Relaxed structures: Ni3Al4 with Ag on 10 of 24 Ni sites

The cell and atoms relaxed within their starting symmetry. The learned potential PET-MAD chose the sites of any additives.

The crystal (Ag10Al32Ni14), relaxed in r2SCAN:
56
Lattice="10.2111 -0.1578 0.276 -3.5524 9.6073 -0.2578 -3.104 -4.8685 8.4235" pbc="T T T"
Ag -2.646 7.192 -0.192
Al 0.015 0.107 0.01
Al 1.652 2.302 0.015
Al -1.674 4.715 -0.01
Al 5.122 -0.008 0.149
Ni 4.16 2.3 0.11
Al 0.02 7.259 0.11
Ni 9.277 2.191 0.213
Ni 7.632 -0.094 0.259
Al -0.065 3.567 1.833
Al 1.476 5.988 1.782
Al -3.406 5.825 2.047
Ni -0.962 5.959 1.975
Al 3.436 0.985 2.143
Ag 2.548 3.524 2.147
Al 5.209 3.453 2.106
Ag 4.185 5.909 2.15
Al 1.885 -1.158 2.236
Al 6.62 -1.191 2.18
Ni 5.962 1.148 2.164
Ni 7.678 3.397 2.205
Al 8.462 1.055 2.278
Ag 9.374 -1.391 2.421
Al -0.122 7.201 3.902
Al -1.843 4.872 4.024
Al 5.108 -0.075 4.087
Ni 4.283 2.211 4.212
Ag -0.815 2.332 4.164
Al 6.694 2.355 4.159
Ag 0.887 4.723 4.16
Al -4.936 7.031 4.174
Ni 1.022 -2.411 4.281
Al 0.127 -0.112 4.299
Ni 2.627 -0.106 4.319
Al 1.848 2.181 4.335
Ag 6.132 -2.52 4.417
Al 3.641 4.532 4.45
Ag -2.449 3.467 6.178
Ni 0.977 1.022 6.324
Al 3.402 1.135 6.306
Al 5.102 3.514 6.291
Ni -2.284 -3.637 6.408
Al 0.28 -3.643 6.412
Ni -0.56 -1.352 6.365
Al 1.9 -1.383 6.449
Ag 4.508 -1.372 6.412
Ag 6.145 0.96 6.416
Al 0.274 3.475 6.395
Al 1.898 5.65 6.433
Al -2.987 -1.299 6.475
Al -1.465 0.913 6.498
Al 1.844 2.277 8.235
Ni -4.078 4.678 8.197
Al 0.296 -0.164 8.334
Ni -0.611 2.287 8.329
Al 3.594 -2.592 8.525
